Relaxed point defects in ZrCu4Ag (F-43m)

Each is one defect in a periodic cell, named by the atoms that it adds and removes. Nearby atoms may have rearranged, and its site needn't be the most stable one. Unless it was free, the lattice is the bulk crystal's, which may come from another functional.

One Cu vacancy (Ag8Cu31Zr8), relaxed in PBEsol:
47
Lattice="6.8916 0 -6.8916 -6.8916 -6.8916 0 0 6.8916 -6.8916" pbc="T T T"
Zr 0.002 0.002 -13.781
Zr 3.448 3.448 -13.762
Ag 1.728 1.728 -12.056
Ag 5.171 5.171 -12.06
Cu 0.853 -0.861 -11.192
Cu -0.861 0.853 -11.192
Cu 4.33 2.636 -11.147
Cu 2.636 4.33 -11.147
Zr 3.448 0.022 -10.335
Zr 0.022 3.448 -10.335
Cu -0.899 -0.899 -9.502
Cu 0.858 0.858 -9.48
Cu 2.636 2.636 -9.454
Ag 1.723 -1.725 -8.617
Ag -1.725 1.723 -8.617
Ag 5.171 1.723 -8.612
Ag 1.723 5.171 -8.612
Cu 0.853 -4.301 -7.752
Cu -0.899 -2.611 -7.79
Cu -2.611 -0.899 -7.79
Cu 4.302 -0.859 -7.751
Cu -4.301 0.853 -7.752
Cu 2.59 0.862 -7.754
Cu 0.862 2.59 -7.754
Cu -0.859 4.302 -7.751
Zr -0.014 -0.014 -6.906
Zr 3.445 3.445 -6.893
Cu -0.861 -4.301 -6.039
Cu 0.858 -2.589 -6.034
Cu -4.301 -0.861 -6.039
Cu 2.59 -0.862 -6.03
Cu -2.589 0.858 -6.034
Cu 4.3 0.859 -6.032
Cu -0.862 2.59 -6.03
Cu 0.859 4.3 -6.032
Ag -1.725 -1.725 -5.168
Ag 1.72 1.72 -5.172
Cu -2.585 -4.303 -4.303
Cu -4.303 -2.585 -4.303
Cu 0.862 -0.862 -4.302
Cu -0.862 0.862 -4.302
Zr 3.445 -0.001 -3.447
Zr -0.001 3.445 -3.447
Cu -4.303 -4.303 -2.585
Cu -2.588 -2.588 -2.588
Cu -0.859 -0.859 -2.59
Cu 0.859 0.859 -2.591
